Relaxed structures: InOBr on MoSi2N4

In the stack, the two sheets are strained by up to about 3% to share a cell.

The stack (Br16In16Mo17N68O16Si34), relaxed in r2SCAN+rVV10:
167
Lattice="7.4603 0 0 -0.2801 16.1669 0 0 0 30.2254" pbc="T T F"
N 3.217 0.651 6.984
N 0.567 1.602 6.984
N 5.379 2.553 6.984
N 2.729 3.504 6.984
N 0.08 4.455 6.984
N 4.89 5.405 6.984
N 2.24 6.356 6.984
N 7.051 7.308 6.984
N 4.402 8.258 6.984
N 1.752 9.209 6.984
N 6.563 10.16 6.984
N 3.913 11.111 6.984
N 1.263 12.061 6.984
N 6.074 13.013 6.984
N 3.425 13.964 6.985
N 0.775 14.915 6.985
N 5.586 15.866 6.985
Si 1.604 0.318 7.491
Si 6.415 1.269 7.491
Si 3.766 2.221 7.491
Si 1.116 3.171 7.491
Si 5.927 4.122 7.491
Si 3.278 5.073 7.491
Si 0.628 6.024 7.491
Si 5.438 6.976 7.491
Si 2.788 7.926 7.491
Si 0.139 8.878 7.491
Si 4.95 9.828 7.49
Si 2.301 10.779 7.491
Si 7.111 11.73 7.491
Si 4.462 12.681 7.491
Si 1.812 13.631 7.491
Si 6.623 14.583 7.491
Si 3.973 15.534 7.491
N 1.598 0.307 9.224
N 6.409 1.258 9.224
N 3.759 2.208 9.224
N 1.11 3.16 9.224
N 5.921 4.111 9.224
N 3.271 5.062 9.224
N 0.621 6.013 9.224
N 5.432 6.964 9.224
N 2.782 7.915 9.223
N 0.133 8.866 9.224
N 4.943 9.817 9.223
N 2.295 10.768 9.223
N 7.105 11.718 9.224
N 4.455 12.669 9.224
N 1.806 13.62 9.223
N 6.616 14.571 9.224
N 3.967 15.522 9.224
Mo 4.802 0.935 10.479
Mo 2.152 1.886 10.48
Mo 6.963 2.838 10.48
Mo 4.313 3.788 10.479
Mo 1.664 4.739 10.48
Mo 6.474 5.69 10.48
Mo 3.825 6.641 10.479
Mo 1.175 7.592 10.48
Mo 5.986 8.543 10.48
Mo 3.337 9.494 10.479
Mo 0.687 10.445 10.479
Mo 5.497 11.396 10.479
Mo 2.848 12.347 10.479
Mo 0.199 13.298 10.479
Mo 5.009 14.248 10.479
Mo 2.359 15.2 10.479
Mo 7.171 16.151 10.479
N 1.597 0.306 11.736
N 6.409 1.258 11.734
N 3.759 2.208 11.733
N 1.109 3.159 11.735
N 5.921 4.111 11.735
N 3.271 5.062 11.734
N 0.621 6.013 11.735
N 5.431 6.964 11.735
N 2.782 7.915 11.734
N 0.132 8.866 11.734
N 4.943 9.817 11.736
N 2.295 10.768 11.734
N 7.104 11.717 11.732
N 4.454 12.669 11.735
N 1.806 13.621 11.735
N 6.617 14.571 11.732
N 3.966 15.521 11.733
Si 1.604 0.318 13.47
Si 6.416 1.269 13.467
Si 3.767 2.22 13.466
Si 1.117 3.171 13.468
Si 5.928 4.122 13.47
Si 3.278 5.073 13.467
Si 0.628 6.024 13.469
Si 5.438 6.975 13.47
Si 2.788 7.926 13.467
Si 0.139 8.878 13.467
Si 4.95 9.829 13.471
Si 2.3 10.779 13.466
Si 7.11 11.729 13.464
Si 4.461 12.681 13.468
Si 1.812 13.632 13.469
Si 6.623 14.582 13.464
Si 3.973 15.533 13.466
N 3.219 0.651 13.971
N 0.568 1.602 13.978
N 5.379 2.552 13.974
N 2.731 3.503 13.968
N 0.08 4.454 13.976
N 4.89 5.406 13.974
N 2.241 6.356 13.973
N 7.052 7.308 13.975
N 4.4 8.258 13.974
N 1.752 9.21 13.969
N 6.563 10.16 13.975
N 3.913 11.112 13.977
N 1.262 12.061 13.968
N 6.075 13.013 13.967
N 3.425 13.964 13.977
N 0.775 14.915 13.976
N 5.586 15.865 13.964
Br 2.172 0.171 17.342
Br 5.905 0.173 17.345
Br 2.101 4.215 17.342
Br 5.836 4.212 17.341
Br 2.038 8.252 17.343
Br 5.766 8.254 17.34
Br 1.969 12.296 17.344
Br 5.695 12.293 17.344
In 0.311 0.171 19.279
In 4.041 0.171 19.279
In 0.241 4.213 19.278
In 3.97 4.213 19.278
In 0.169 8.254 19.278
In 3.901 8.254 19.278
In 0.1 12.296 19.279
In 3.83 12.295 19.279
O 0.275 2.192 19.955
O 4.005 2.192 19.954
O 0.205 6.234 19.955
O 3.936 6.233 19.955
O 0.135 10.275 19.954
O 3.865 10.275 19.955
O 0.065 14.317 19.955
O 3.795 14.317 19.954
O 2.176 0.171 20.587
O 5.906 0.171 20.588
O 2.106 4.213 20.587
O 5.835 4.212 20.586
O 2.035 8.254 20.586
O 5.765 8.254 20.586
O 1.965 12.296 20.588
O 5.695 12.296 20.587
In 2.141 2.193 21.264
In 5.871 2.193 21.264
In 2.071 6.234 21.264
In 5.801 6.234 21.264
In 2.001 10.276 21.264
In 5.731 10.276 21.264
In 1.931 14.318 21.264
In 5.661 14.318 21.264
Br 0.275 2.19 23.198
Br 4.005 2.19 23.198
Br 0.205 6.231 23.198
Br 3.935 6.232 23.198
Br 0.135 10.273 23.198
Br 3.865 10.273 23.198
Br 0.065 14.315 23.198
Br 3.795 14.315 23.198
